Relaxed surfaces of Sc3As2S (Immm)

Miller indices refer to the conventional cell with roughly a = 3.8 Å, b = 11.3 Å, c = 5.3 Å. A slab's termination, or an adsorbate's site, needn't be the most stable one. Unless it was free, the lattice is the bulk crystal's, which may come from another functional.

A (130) slab (10 As, 5 S and 15 Sc atoms), relaxed in PBEsol:
30
Lattice="5.337 0 0 -2.6685 7.9852 0 0 0 25.5842" pbc="T T F"
As 2.669 0.011 7.303
As 2.669 5.318 7.309
S 0 2.642 7.484
Sc 0 0.006 7.646
Sc 2.669 2.661 7.617
Sc 0 5.304 7.575
As 0 5.317 10.143
Sc 0 7.979 10.114
S 2.669 7.978 10.143
Sc 0 2.638 10.152
As 2.669 2.664 10.17
Sc 2.669 5.342 10.153
As 2.669 0.006 12.774
As 0 2.653 12.81
Sc 2.669 2.694 12.831
Sc 0 5.322 12.792
S 2.669 5.322 12.792
Sc 2.669 7.951 12.753
Sc 2.669 0.022 15.432
S 2.669 2.667 15.441
As 0 5.328 15.442
Sc 2.669 5.303 15.431
As 2.669 7.98 15.414
Sc 0 2.666 15.47
Sc 2.669 2.653 17.938
Sc 0 5.34 18.009
Sc -2.669 7.984 17.967
S 2.669 0.017 18.1
As 0 2.649 18.282
As 2.669 5.327 18.275

A (001) slab (10 As, 5 S and 15 Sc atoms), relaxed in PBEsol:
30
Lattice="3.7651 0 0 0 11.2903 0 0 0 25.574" pbc="T T F"
As 1.883 1.898 7.319
As 1.883 9.393 7.319
S 1.883 5.645 7.433
Sc 0 0 7.621
Sc 0 3.766 7.596
Sc 0 7.524 7.596
S 0 0 10.142
Sc 1.883 1.85 10.122
As 0 3.751 10.145
As 0 7.539 10.145
Sc 1.883 9.441 10.122
Sc 1.883 5.645 10.163
Sc 0 0 12.787
As 1.883 1.891 12.787
Sc 0 3.787 12.787
S 1.883 5.645 12.787
Sc 0 7.504 12.787
As 1.883 9.399 12.787
S 0 0 15.433
As 0 3.751 15.429
Sc 1.883 5.645 15.411
As 0 7.539 15.429
Sc 1.883 1.85 15.452
Sc 1.883 9.441 15.452
Sc 0 0 17.953
Sc 0 3.766 17.979
Sc 0 7.524 17.979
S 1.883 5.645 18.141
As 1.883 1.898 18.255
As 1.883 9.393 18.255
